Relaxed point defects in BaSnLi2S4 (I-42m)

Each is one defect in a periodic cell, named by the atoms that it adds and removes. Nearby atoms may have rearranged, and its site needn't be the most stable one. Unless it was free, the lattice is the bulk crystal's, which may come from another functional.

Ba in place of one S atom (Ba7Li12S23Sn6, charge +2), loosely relaxed in r2SCAN+rVV10:
48
Lattice="-6.7781 0 8.2074 -6.7781 0 -8.2074 -3.3891 -10.1672 -4.1037" pbc="T T T"
Ba -6.638 -6.581 -7.983
Sn -10.144 -9.848 -7.905
S -8.759 -4.722 -6.726
S -11.708 -8.765 -6.373
Li -10.176 -6.771 -6.076
Li -6.824 -3.263 -5.901
S -8.069 -8.119 -5.494
S -12.171 -5.299 -5.438
S -5.282 -5.427 -5.261
S -8.061 -1.225 -5.314
Sn -13.482 -6.77 -4.176
Ba -3.458 -3.177 -4.155
Ba -10.063 -3.303 -4.058
Ba -9.957 -10.118 -4.03
Sn -6.784 -6.812 -3.981
Li -3.948 -6.159 -2.891
S -5.265 -8.179 -2.659
S -15.038 -5.638 -2.653
S -12.226 -1.414 -2.725
S -12.314 -8.253 -2.625
S -8.146 -5.421 -2.617
S -5.481 -1.37 -2.538
Ba -15.318 -8.762 -2.247
Li -13.591 -3.509 -2.243
Li -3.479 -0.053 -2.119
Li -10.13 -6.785 -1.981
Li -10.269 -0.025 -2.037
Li -6.818 -3.308 -1.928
S -2.089 -2.241 -1.566
S -8.73 -8.761 -1.358
S -11.554 -4.758 -1.448
S -4.904 -4.719 -1.297
S -8.839 -1.908 -1.16
Ba -0.392 -0.35 -0.222
Sn -10.214 -3.453 0.027
Sn -3.41 -3.445 0.037
Ba -6.74 -6.814 0.099
Li -9.497 -0.668 0.976
S -11.586 -8.852 1.344
S -11.589 -1.913 1.358
S -8.858 -4.798 1.455
S -4.65 -1.999 1.463
Li -6.735 -3.365 1.972
Li -10.166 -6.851 2.098
Li -3.298 -0.022 2.22
S -8.043 -1.445 2.669
S -8.271 -8.232 2.856
Sn -6.751 -0.002 4.06

Ba in place of one S atom (Ba7Li12S23Sn6, charge +3, atomic moments summing to 0.6 μB), loosely relaxed in r2SCAN+rVV10:
48
Lattice="-6.7781 0 8.2074 -6.7781 0 -8.2074 -3.3891 -10.1672 -4.1037" pbc="T T T"
Ba -9.309 -8.833 -9.115
S -11.509 -8.818 -6.832
S -8.728 -4.748 -6.824
Li -6.693 -10.104 -6.169
Li -6.762 -3.327 -6.06
Li -13.667 -10.055 -6.034
Li -10.135 -6.666 -6.028
S -8.003 -1.151 -5.745
S -8.071 -8.057 -5.647
S -12.222 -5.48 -5.366
S -5.211 -5.398 -5.328
Ba -10.2 -3.401 -4.26
Sn -6.781 -6.734 -4.101
Ba -9.949 -9.992 -4.042
Sn -13.606 -6.863 -3.991
Sn -7.771 -1.005 -3.328
Li -3.892 -6.247 -3.023
S -5.339 -8.178 -2.773
S -12.067 -1.358 -2.788
S -5.402 -1.197 -2.849
S -8.146 -5.344 -2.719
S -12.383 -8.291 -2.491
S -15.11 -5.729 -2.487
Li -13.553 -3.392 -2.209
Li -6.761 -10.153 -2.08
Li -10.134 -6.742 -2.025
Li -6.696 -3.444 -1.836
S -11.467 -4.637 -1.516
S -2.016 -2.073 -1.55
S -8.721 -8.716 -1.425
S -4.777 -4.76 -1.364
S -8.759 -1.796 -0.918
Sn -10.075 -10.152 -0.068
Sn -3.325 -3.396 -0.046
Ba -6.764 -6.783 0.051
Ba -13.215 -6.478 0.141
Sn -10.232 -3.42 0.107
S -11.502 -8.794 1.295
S -4.7 -2.017 1.327
S -8.811 -4.789 1.427
S -11.591 -1.929 1.433
Li -9.643 -0.452 1.367
Li -6.696 -3.424 1.946
Li -10.102 -6.835 2.042
S -7.948 -1.469 2.674
S -8.221 -8.175 2.798
Ba -10.109 -3.224 4.084
Ba -6.869 -0.147 7.898

Ba in place of one Sn atom (Ba7Li12S24Sn5, charge -2), loosely relaxed in r2SCAN+rVV10:
48
Lattice="-6.7781 0 8.2074 -6.7781 0 -8.2074 -3.3891 -10.1672 -4.1037" pbc="T T T"
S -8.553 -8.602 -10.048
S -8.874 -4.926 -6.851
S -11.781 -8.598 -6.369
Li -6.894 -3.44 -6.33
Li -13.614 -10.064 -6.066
Li -10.293 -6.774 -6.036
S -8.381 -1.604 -5.945
S -8.134 -8.177 -5.501
S -5.42 -5.382 -5.508
S -12.252 -5.279 -5.44
Ba -10.125 -3.372 -4.17
Sn -13.556 -6.815 -4.122
Sn -6.777 -6.775 -4.112
Ba -6.791 -0.002 -4.114
Ba -3.438 -3.366 -4.032
S -5.419 -8.162 -2.706
S -12.04 -8.047 -2.722
S -8.123 -5.387 -2.701
S -12.151 -1.348 -2.737
S -5.185 -1.584 -2.283
Li -13.495 -10.062 -2.154
Li -3.26 -6.77 -2.185
Li -13.47 -3.397 -2.132
Li -10.1 -6.725 -2.048
Li -3.341 -0.108 -1.95
Li -6.656 -3.435 -1.893
S -8.759 -8.794 -1.392
S -4.684 -4.92 -1.356
S -11.529 -4.757 -1.379
S -1.876 -2.12 -1.379
S -8.797 -2.004 -1.425
Ba -13.599 -6.802 -0.086
Sn -10.164 -10.148 -0.009
Sn -10.167 -3.361 -0.01
Sn -3.382 -3.397 -0.003
Ba -6.781 -0.007 0.006
Ba -6.742 -6.795 0.084
S -11.56 -8.79 1.377
S -8.809 -4.74 1.379
S -4.888 -2.117 1.367
S -11.525 -1.997 1.407
Li -3.435 -0.117 1.932
Li -10.231 -6.72 2.029
Li -6.859 -3.389 2.11
S -8.302 -8.054 2.705
S -8.186 -1.35 2.729
S -8.072 -5.285 5.418
Ba -6.784 -0.001 8.196

Ba in place of one Sn atom (Ba7Li12S24Sn5, charge -1, atomic moments summing to 0.6 μB), loosely relaxed in r2SCAN+rVV10:
48
Lattice="-6.7781 0 8.2074 -6.7781 0 -8.2074 -3.3891 -10.1672 -4.1037" pbc="T T T"
S -8.574 -8.599 -10.055
S -8.857 -4.893 -6.838
S -11.752 -8.602 -6.384
Li -6.858 -3.442 -6.32
Li -13.604 -10.089 -6.072
Li -10.26 -6.763 -6.032
S -8.363 -1.594 -5.944
S -8.142 -8.181 -5.504
S -5.413 -5.399 -5.508
S -12.24 -5.306 -5.457
Sn -13.557 -6.796 -4.115
Sn -6.776 -6.787 -4.112
Ba -10.145 -3.388 -4.142
Ba -3.425 -3.385 -4.072
Ba -6.774 -0.014 -4.116
S -5.412 -8.163 -2.697
S -12.079 -8.06 -2.712
S -8.129 -5.398 -2.706
S -12.158 -1.354 -2.731
S -5.202 -1.587 -2.268
Li -13.501 -10.086 -2.16
Li -3.294 -6.761 -2.188
Li -13.49 -3.395 -2.114
Li -10.116 -6.733 -2.043
Li -6.702 -3.439 -1.905
Li -3.342 -0.084 -1.947
S -8.765 -8.793 -1.393
S -4.7 -4.881 -1.375
S -11.534 -4.752 -1.382
S -1.913 -2.105 -1.388
S -8.795 -1.997 -1.428
Ba -13.588 -6.789 -0.051
Sn -10.165 -10.154 -0.01
Sn -10.17 -3.355 -0.01
Sn -3.38 -3.407 -0.003
Ba -6.784 -0.004 0.041
Ba -6.754 -6.78 0.053
S -11.553 -8.791 1.381
S -8.805 -4.735 1.376
S -4.845 -2.101 1.38
S -11.535 -1.99 1.407
Li -3.428 -0.081 1.938
Li -10.211 -6.73 2.022
Li -6.846 -3.387 2.096
S -8.255 -8.071 2.698
S -8.181 -1.359 2.725
Ba -10.175 -10.166 4.06
S -8.093 -5.31 5.44

Sn in place of one S atom (Ba6Li12S23Sn7, charge -2), loosely relaxed in r2SCAN+rVV10:
48
Lattice="-6.7781 0 8.2074 -6.7781 0 -8.2074 -3.3891 -10.1672 -4.1037" pbc="T T T"
Sn -8.584 -8.682 -9.635
S -8.78 -4.736 -6.819
S -11.69 -8.93 -6.668
Li -6.956 -10.1 -6.523
Li -10.147 -6.919 -6.435
Li -6.815 -3.321 -6.06
S -12.148 -5.452 -5.579
S -8.147 -8.135 -5.54
S -5.41 -5.372 -5.406
S -8.288 -1.467 -5.431
Sn -13.543 -6.801 -4.142
Sn -6.808 -6.813 -4.069
Ba -10.204 -3.446 -4.117
Ba -3.454 -3.295 -4.084
Sn -6.816 -0.011 -4.089
S -12.061 -8.083 -2.768
S -5.351 -8.096 -2.677
S -8.175 -5.412 -2.673
S -12.171 -1.375 -2.707
S -5.559 -1.523 -2.576
Li -10.133 -6.752 -2.061
Li -3.38 -6.602 -2.14
Li -13.569 -3.342 -2.094
Li -6.84 -3.445 -1.961
Li -10.203 -0.064 -1.953
S -11.54 -4.738 -1.465
S -8.762 -8.811 -1.421
S -4.773 -4.773 -1.355
S -2.061 -1.975 -1.427
S -8.83 -2.069 -1.331
Sn -10.143 -10.148 0.007
Ba -6.738 -6.845 0.031
Sn -10.22 -3.424 0.047
Sn -3.391 -3.367 0
Ba -6.76 -0.018 -0.041
Ba -0.045 -0.005 0.019
Ba -13.418 -6.608 0.082
S -11.497 -8.759 1.392
S -8.801 -4.804 1.411
S -4.798 -2.04 1.405
S -11.502 -1.947 1.43
Li -6.78 -3.457 2.046
Li -9.939 -0.055 1.953
Li -10.161 -6.749 2.141
Li -3.35 -0.043 2.081
S -8.19 -8.151 2.693
S -8.082 -1.405 2.717
S -8.089 -5.265 5.353

Sn in place of one S atom (Ba6Li12S23Sn7, charge -1, atomic moments summing to 0.5 μB), loosely relaxed in r2SCAN+rVV10:
48
Lattice="-6.7781 0 8.2074 -6.7781 0 -8.2074 -3.3891 -10.1672 -4.1037" pbc="T T T"
Sn -8.624 -8.675 -9.632
S -8.788 -4.74 -6.821
S -11.678 -8.903 -6.655
Li -6.899 -10.148 -6.397
Li -10.172 -6.871 -6.336
Li -6.813 -3.344 -6.077
S -8.158 -8.156 -5.572
S -12.158 -5.438 -5.567
S -5.399 -5.379 -5.453
S -8.261 -1.452 -5.456
Sn -13.537 -6.776 -4.121
Sn -6.806 -6.812 -4.121
Ba -10.191 -3.429 -4.106
Ba -3.448 -3.303 -4.091
Sn -6.853 -0.042 -4.048
S -12.062 -8.082 -2.758
S -5.365 -8.096 -2.711
S -8.155 -5.427 -2.709
S -12.175 -1.362 -2.697
S -5.53 -1.497 -2.57
Li -3.417 -6.558 -2.171
Li -10.12 -6.754 -2.068
Li -13.559 -3.337 -2.109
Li -6.833 -3.438 -1.975
Li -10.209 -0.045 -1.941
S -11.529 -4.733 -1.456
S -8.757 -8.8 -1.411
S -4.795 -4.765 -1.361
S -2.055 -1.997 -1.43
S -8.811 -2.05 -1.343
Sn -10.142 -10.153 -0.005
Ba -6.749 -6.836 0.031
Ba -13.444 -6.637 0.028
Sn -10.193 -3.412 0.025
Sn -3.4 -3.375 -0.002
Ba -6.755 -0.013 -0.02
Ba -0.071 -0.046 0.001
S -11.511 -8.781 1.393
S -8.807 -4.793 1.406
S -11.509 -1.979 1.414
S -4.78 -2.034 1.41
Li -9.92 -0.079 1.947
Li -6.771 -3.448 2.039
Li -10.156 -6.766 2.127
Li -3.363 -0.033 2.078
S -8.082 -1.42 2.718
S -8.197 -8.155 2.753
S -8.094 -5.259 5.378

Sn in place of one Li atom (Ba6Li11S24Sn7, charge +3), loosely relaxed in r2SCAN+rVV10:
48
Lattice="-6.7781 0 8.2074 -6.7781 0 -8.2074 -3.3891 -10.1672 -4.1037" pbc="T T T"
S -8.9 -8.694 -9.475
S -11.595 -8.735 -6.775
S -8.716 -4.804 -6.762
Li -6.751 -10.14 -6.168
Li -10.16 -6.778 -6.121
Li -6.729 -3.362 -6.132
S -8.111 -8.146 -5.456
S -12.223 -5.42 -5.465
S -5.335 -5.355 -5.464
S -8.213 -1.358 -5.542
Sn -13.488 -6.932 -4.161
Sn -6.846 -6.622 -4.156
Ba -10.202 -3.416 -4.082
Sn -6.957 -0.058 -4.014
S -5.319 -8.055 -2.778
S -12.155 -1.349 -2.748
S -5.413 -1.342 -2.736
S -12.192 -8.181 -2.634
S -8.121 -5.35 -2.627
Li -10.164 -6.762 -2.067
Sn -3.392 -6.788 -2.055
Li -6.909 -3.271 -2.118
Li -13.456 -3.267 -2.035
Li -10.209 -0.006 -2.044
S -8.755 -8.792 -1.461
S -2.004 -2.074 -1.474
S -11.584 -4.744 -1.424
S -8.82 -1.964 -1.401
S -4.665 -4.887 -1.28
Sn -10.139 -10.155 -0.045
Sn -10.197 -3.36 -0.029
Ba -6.76 -0.002 0.008
Ba -13.422 -6.776 0.066
Ba -6.934 -6.782 0.077
Sn -3.229 -3.365 0.085
S -4.795 -2.124 1.342
S -11.503 -8.821 1.402
S -8.857 -4.738 1.399
S -11.545 -1.958 1.395
Li -10.004 -0.101 1.893
Li -6.822 -3.431 2.026
Li -10.174 -6.777 2.061
Li -3.537 -0.177 2.169
S -8.227 -8.195 2.746
S -8.086 -1.393 2.664
Ba -10.158 -3.259 4.027
S -8.247 -5.51 5.42
Ba -6.799 -0.107 8.141

Sn in place of one Li atom (Ba6Li11S24Sn7, charge +2, atomic moments summing to 0.7 μB), loosely relaxed in r2SCAN+rVV10:
48
Lattice="-6.7781 0 8.2074 -6.7781 0 -8.2074 -3.3891 -10.1672 -4.1037" pbc="T T T"
S -8.922 -8.648 -9.57
Sn -10.306 -10.153 -8.179
S -11.612 -8.773 -6.763
S -8.71 -4.771 -6.759
Li -6.776 -10.143 -6.15
Li -10.166 -6.777 -6.201
Li -6.726 -3.373 -6.095
S -8.182 -8.153 -5.519
S -12.159 -5.41 -5.524
S -8.194 -1.383 -5.518
S -5.344 -5.436 -5.361
Sn -13.438 -6.806 -4.111
Sn -6.901 -6.75 -4.109
Ba -10.201 -3.415 -4.081
S -5.405 -1.313 -2.782
S -5.57 -8.23 -2.677
S -14.781 -5.332 -2.68
S -12.154 -1.334 -2.71
S -12.165 -8.161 -2.64
Sn -3.397 -6.781 -2.598
S -8.156 -5.377 -2.64
Li -6.805 -3.343 -2.119
Li -10.163 -6.772 -2.023
Li -13.459 -3.271 -1.994
Li -10.193 -0.008 -1.993
S -2.022 -2.045 -1.452
S -8.768 -8.81 -1.415
S -4.645 -4.916 -1.376
S -11.557 -4.748 -1.377
S -8.783 -2.006 -1.397
Sn -10.163 -10.155 -0.011
Sn -10.164 -3.373 0.001
Sn -3.268 -3.426 0.028
Ba -0.051 -0.09 -0.025
Ba -6.771 -0.002 0.005
Ba -13.49 -6.779 0.066
Ba -6.866 -6.784 0.067
S -4.798 -2.131 1.307
S -11.515 -8.798 1.427
S -8.833 -4.759 1.434
S -11.541 -1.983 1.401
Li -10.127 -0.006 1.978
Li -10.173 -6.78 2.06
Li -6.809 -3.416 2.05
Li -3.508 -0.167 2.113
S -8.121 -1.364 2.68
S -8.216 -8.12 2.853
Ba -10.133 -3.273 4.054

Sn in place of one Ba atom (Ba5Li12S24Sn7, charge +2), relaxed in r2SCAN+rVV10:
48
Lattice="-6.7781 0 8.2074 -6.7781 0 -8.2074 -3.3891 -10.1672 -4.1037" pbc="T T T"
S -8.75 -8.781 -9.484
Ba -6.766 -6.78 -8.178
S -11.564 -8.757 -6.813
S -8.787 -4.782 -6.737
Li -13.499 -10.156 -6.191
Li -10.195 -6.801 -6.183
Li -6.868 -3.27 -6.228
S -5.365 -5.352 -5.561
S -8.124 -8.191 -5.544
S -12.332 -5.451 -5.469
S -8.197 -1.416 -5.379
Sn -6.623 -6.897 -4.231
Ba -10.154 -3.479 -4.079
Sn -6.788 -0.005 -4.097
Sn -13.612 -6.804 -3.965
Ba -3.407 -3.391 -4.045
S -4.993 -8.518 -3.174
S -12.168 -8.174 -2.663
S -7.941 -5.571 -2.716
S -5.407 -1.399 -2.681
S -14.98 -5.389 -2.621
Li -13.695 -10.097 -2.156
Li -3.312 -6.897 -2.061
Li -10.097 -6.806 -2.107
Li -6.738 -3.416 -2.086
Li -3.445 -0.024 -2.068
Li -13.559 -3.44 -1.988
S -11.54 -4.801 -1.473
S -8.796 -2.028 -1.485
S -8.703 -8.798 -1.447
S -4.7 -4.746 -1.342
S -1.871 -1.865 -1.194
Sn -10.311 -3.263 -0.131
Ba -6.788 -0.023 -0.042
Ba -6.831 -6.708 0.073
Sn -3.368 -3.378 0.116
S -11.925 -1.662 0.94
S -8.956 -4.596 1.371
S -11.416 -8.89 1.469
S -4.792 -2.034 1.475
Li -3.251 -0.092 1.943
Li -6.853 -3.375 2.036
Li -10.181 -6.68 2.079
S -8.239 -1.373 2.664
S -8.335 -8.262 2.895
Sn -10.181 -10.139 3.455
Sn -6.773 -0.003 3.928
S -5.534 -1.26 5.6

Sn in place of one Ba atom (Ba5Li12S24Sn7, charge +3, atomic moments summing to 0.6 μB), relaxed in r2SCAN+rVV10:
48
Lattice="-6.7781 0 8.2074 -6.7781 0 -8.2074 -3.3891 -10.1672 -4.1037" pbc="T T T"
S -8.825 -8.825 -9.495
S -11.584 -8.746 -6.786
S -8.781 -4.771 -6.728
Li -13.522 -10.148 -6.156
Li -10.21 -6.786 -6.152
Li -6.817 -3.293 -6.246
S -8.118 -8.183 -5.559
S -5.35 -5.359 -5.577
S -12.332 -5.454 -5.456
S -8.139 -1.398 -5.443
Sn -6.608 -6.89 -4.239
Ba -10.165 -3.488 -4.077
Ba -3.39 -3.398 -4.05
Sn -13.617 -6.804 -3.96
Sn -6.826 -0.031 -3.991
S -4.973 -8.536 -3.18
S -7.925 -5.576 -2.72
S -5.385 -1.408 -2.664
S -12.201 -8.181 -2.631
S -14.986 -5.402 -2.602
Li -13.69 -10.129 -2.17
Li -10.109 -6.81 -2.097
Li -3.34 -6.846 -2.052
Li -6.744 -3.425 -2.068
Li -13.565 -3.439 -2.004
Li -3.411 -0.025 -2.042
S -8.707 -8.79 -1.458
S -11.543 -4.792 -1.487
S -8.789 -2.026 -1.517
S -4.707 -4.734 -1.33
S -1.866 -1.871 -1.198
Sn -10.3 -3.259 -0.149
Ba -13.526 -6.753 0.032
Ba -6.793 -0.02 -0.024
Ba -6.852 -6.702 0.085
Sn -3.363 -3.365 0.121
S -11.928 -1.645 0.903
S -8.959 -4.586 1.36
S -11.416 -8.891 1.457
S -4.776 -2.03 1.496
Li -6.848 -3.372 2.037
Li -3.276 -0.078 1.951
Li -10.168 -6.69 2.064
S -8.24 -1.376 2.653
S -8.344 -8.264 2.902
Sn -10.17 -10.156 3.399
Sn -6.775 -0.001 3.911
S -5.524 -1.267 5.573
